Relaxed structures: Ru(0001) on MgCO3(10−14) (calcite structure)

The metal film is strained to fit the substrate, and the learned potential PET-MAD placed it. DFT then relaxed the substrate's upper half and the film's two nearest planes, with the rest of the film rigid.

The substrate's slab alone (16 C, 16 Mg and 48 O atoms), relaxed in r2SCAN+rVV10:
80
Lattice="-6.1464 -3.9045 0 4.9606 -7.8089 0 0 0 29.4048" pbc="T T F"
O -0.12 -7.448 5.5
O 3.719 -6.702 5.5
O -2.6 -3.544 5.5
O 1.239 -2.798 5.5
O 1.641 -8.671 6.12
O -2.785 -8.493 6.12
O -0.839 -4.767 6.12
O -5.265 -4.589 6.12
C -2.095 -9.597 6.169
C 0.936 -7.577 6.169
C -4.575 -5.692 6.169
C -1.545 -3.673 6.169
Mg 3.736 -8.545 6.333
Mg -1.781 -6.651 6.333
Mg 1.256 -4.64 6.333
Mg -4.261 -2.746 6.333
O -1.046 -9.633 6.952
O 1.349 -6.612 6.953
O -3.526 -5.728 6.952
O -1.131 -2.708 6.953
O 3.659 -7.862 8.246
O -1.194 -7.012 8.247
O 1.179 -3.957 8.246
O -3.675 -3.108 8.247
Mg -1.143 -8.962 8.938
Mg 1.916 -6.986 8.938
Mg -3.623 -5.058 8.938
Mg -0.565 -3.082 8.938
O 0.951 -8.84 8.958
C 4.709 -7.964 8.981
C -0.841 -6.018 8.982
O 2.916 -5.144 8.958
O -1.53 -4.935 8.958
C 2.228 -4.06 8.981
C -3.321 -2.114 8.982
O 0.436 -1.239 8.958
O -1.084 -10.888 9.723
O -3.564 -6.983 9.723
O 0.198 -6.115 9.723
O -2.282 -2.211 9.723
O -1.223 -8.248 10.908
O 2.527 -7.363 10.908
O -3.704 -4.344 10.908
O 0.047 -3.459 10.908
O 0.5 -9.422 11.691
Mg 2.592 -9.293 11.707
C -0.19 -8.34 11.659
Mg -2.943 -7.37 11.707
C 2.883 -6.389 11.659
O -1.98 -5.517 11.691
Mg 0.112 -5.389 11.707
O 2.198 -5.304 11.692
C -2.671 -4.436 11.659
Mg -5.423 -3.465 11.707
C 0.403 -2.484 11.659
O -0.283 -1.4 11.692
O 0.156 -7.345 12.395
O 3.931 -6.499 12.395
O -2.325 -3.441 12.395
O 1.451 -2.595 12.395
O 2.491 -8.627 13.69
O -2.383 -7.744 13.69
O 0.011 -4.723 13.69
O -4.863 -3.84 13.69
Mg -2.292 -9.718 14.308
Mg 0.743 -7.706 14.308
Mg -4.773 -5.814 14.308
Mg -1.738 -3.801 14.308
O -0.198 -9.591 14.523
C 3.539 -8.664 14.474
C -1.972 -6.78 14.474
O 1.748 -5.864 14.523
O -2.678 -5.687 14.523
C 1.059 -4.76 14.474
C -4.452 -2.875 14.474
O -0.732 -1.959 14.523
O 3.871 -7.655 15.145
O -0.917 -6.908 15.144
O 1.391 -3.751 15.145
O -3.398 -3.004 15.144

The strained film alone (44 Ru atoms), relaxed in r2SCAN+rVV10:
44
Lattice="-6.1464 -3.9045 0 4.9606 -7.8089 0 0 0 29.4048" pbc="T T F"
Ru 1.966 -8.826 17.293
Ru -0.612 -8.472 17.293
Ru -3.19 -8.117 17.293
Ru 3.751 -6.697 17.293
Ru 1.172 -6.342 17.293
Ru -1.406 -5.987 17.293
Ru -3.984 -5.632 17.293
Ru 0.378 -3.857 17.293
Ru -2.2 -3.502 17.293
Ru -4.778 -3.147 17.293
Ru -0.416 -1.372 17.293
Ru -0.972 -9.982 19.365
Ru 3.39 -8.207 19.365
Ru 0.812 -7.852 19.365
Ru -1.766 -7.497 19.365
Ru 2.596 -5.722 19.365
Ru 0.018 -5.367 19.365
Ru -2.56 -5.012 19.365
Ru -5.138 -4.657 19.365
Ru 1.802 -3.237 19.365
Ru -0.776 -2.882 19.365
Ru -3.354 -2.528 19.365
Ru 1.974 -8.832 21.511
Ru -0.604 -8.477 21.511
Ru -3.182 -8.122 21.511
Ru 3.759 -6.702 21.511
Ru 1.18 -6.347 21.511
Ru -1.398 -5.992 21.511
Ru -3.976 -5.637 21.511
Ru 0.386 -3.862 21.511
Ru -2.192 -3.507 21.511
Ru -4.77 -3.152 21.511
Ru -0.408 -1.378 21.511
Ru -0.934 -10.015 23.639
Ru 3.429 -8.24 23.639
Ru 0.85 -7.885 23.639
Ru -1.728 -7.53 23.639
Ru 2.635 -5.755 23.639
Ru 0.056 -5.4 23.639
Ru -2.522 -5.045 23.639
Ru -5.1 -4.69 23.639
Ru 1.84 -3.271 23.639
Ru -0.738 -2.916 23.639
Ru -3.316 -2.561 23.639
